Crystal record: K8Na3LiP4 (Imm2)

This crystal was derived from Rb2NaP (P63/mmc; itself a constructed crystal) by replacing Rb by K, then replacing 25% of the Na by Li in an ordered pattern.

Method
We optimised the atoms and lattice with plane-wave PBEsol in VASP, keeping the symmetry. We then ran the hybrid HSE06 (VASP) on the result. For comparison we relaxed it with the machine-learned potential PET-OMat-S+D3(BJ).

Computing times, on virtual CPUs of a shared Intel Xeon server
Method | k-points | One run
PBEsol (VASP) | 5×5×5 | 5 min on 4 CPUs
r2SCAN (VASP) | 5×5×5 | 3.5 min on 16 CPUs
HSE06 (VASP) | 3×3×3 | 10 min on 16 CPUs
PET-OMat-S+D3(BJ) | n/a | under 1 s on 1 CPU
One run is the wall time to compute the 16-atom cell from scratch, at fixed geometry with those k-points, plus any analysis of its bands, orbitals and charges, which differs between methods.

The formation energy's elemental references include orthorhombic P.

Properties
Method | Band gap (eV) | Formation energy (eV/atom) | Volume per atom (Å³) | Harmonic-mean electron mass (m_e)
PBEsol | 0.46 | −0.288 | 29.10 | 0.142
HSE06 | 1.11 | n/a | n/a | n/a
PET-OMat-S+D3(BJ) | n/a | −0.338 | 28.44 | n/a

In PBEsol the gap is direct in this ordered cell; the valence edge is mainly P p; the conduction edge is mainly P s and K s.

Stability
At 0 K, PET-OMat-S+D3(BJ) finds almost no stiffness against one strain. Its PBEsol energy of mixing from K2NaP and K2LiP in the P63/mmc structure is +5 meV/atom.

Structure
{"space_group": "Imm2 (No. 44)", "abc_angstrom": [5.113, 20.647, 8.821], "angles": [90, 90, 90], "sites": [["Li", "2b", 0.5, 0, 0.4899], ["Na", "2a", 0, 0, 0.0043], ["Na", "4d", 0, 0.2489, 0.0005], ["P", "2b", 0.5, 0, 0.1811], ["P", "2a", 0, 0, 0.6583], ["P", "4d", 0, 0.2515, 0.3337], ["K", "4d", 0, 0.3331, 0.6687], ["K", "4d", 0, 0.1691, 0.6654], ["K", "4d", 0, 0.0817, 0.3389], ["K", "4d", 0, 0.4189, 0.3259]]}